Relaxed structures from a DFT study of these cases:
- bulk wurtzite Al0.67Sc0.33N; ordered alloy with zigzag chains of the rarer cation, stress-free
- bulk fcc Pd; stress-free
- a shorted capacitor of wurtzite Al0.67Sc0.33N (0001) between Pd(111) electrodes; 8 cation planes thick, ordered alloy with zigzag chains of the rarer cation, fcc Pd strained to fit the film, abrupt single-domain model

They can include metastable forms, forms that only their symmetry keeps from distorting, and reference structures, such as a clean host or a free molecule. Many lattices were held, and may come from another functional. Learned potentials proposed many of the starting structures, and made any amorphous part.

An electrode's bulk crystal (Pd), relaxed in r2SCAN+rVV10 with the lattice free:
{"group": "Fm-3m", "cell": {"a": 3.899}, "sites": [["Pd", "4a", 0, 0, 0]]}

A periodic stack of film and electrode (16 Al, 24 N, 20 Pd and 8 Sc atoms), relaxed in r2SCAN+rVV10 with its third lattice vector free:
68
Lattice="5.6364 0 0 -2.8182 4.9051 0 -1.7052 -0.8706 31.0741" pbc="T T T"
Al 2.818 1.661 0.007
Al -0.001 3.223 0.008
N 2.905 1.776 1.892
N 0.086 3.105 1.893
N 5.486 -0.012 2.044
Sc 1.935 -0.012 2.365
Al -0.952 1.66 2.473
Al 1.866 3.219 2.472
N -1.025 1.764 4.357
N 1.793 3.116 4.357
N 2.021 -0.013 4.548
Sc -0.064 -0.013 4.861
Al 2.832 1.668 4.943
Al 0.013 3.212 4.942
N 2.91 1.77 6.827
N 0.091 3.111 6.827
N -0.141 -0.012 7.033
Sc 1.95 -0.012 7.326
Al -0.95 1.671 7.422
Al 1.868 3.21 7.42
N -1.028 1.772 9.303
N 1.791 3.109 9.302
N 2.026 -0.012 9.505
Sc -0.067 -0.012 9.796
Al 2.833 1.672 9.897
Al 0.016 3.209 9.897
N 2.912 1.774 11.777
N 0.094 3.106 11.777
N -0.145 -0.012 11.981
Sc 1.952 -0.012 12.261
Al -0.95 1.672 12.374
Al 1.868 3.209 12.375
N -1.026 1.773 14.258
N 1.792 3.105 14.258
N 2.032 -0.014 14.434
Sc -0.058 -0.013 14.731
Al 2.833 1.662 14.849
Al 0.014 3.216 14.85
N 2.904 1.764 16.738
N 0.087 3.11 16.739
N -0.173 -0.014 16.892
Sc 1.919 -0.017 17.315
Al -0.948 1.662 17.338
Al 1.874 3.215 17.338
Pd -0.25 0.026 19.441
Pd -1.674 2.492 19.611
Pd 1.156 2.463 19.63
Pd 2.606 0.032 19.744
Pd -0.292 1.62 21.826
Pd -1.697 4.109 21.849
Pd 2.539 1.663 21.89
Pd 1.18 4.09 21.871
Pd -0.29 3.25 24.039
Pd -1.715 0.81 24.075
Pd 1.097 0.805 24.053
Pd -3.099 3.268 24.079
Pd 2.438 -0.049 26.238
Pd 1.137 2.383 26.237
Pd -0.298 0.029 26.268
Pd -1.722 2.435 26.302
Pd 1.071 4.04 28.256
Pd 2.557 1.468 28.534
Pd -0.255 1.697 28.535
Pd -1.898 4.029 28.631
N 2.873 0.936 30.51
N 0.055 2.208 30.516
N -2.464 4.024 30.751
Sc 1.055 4.024 30.902
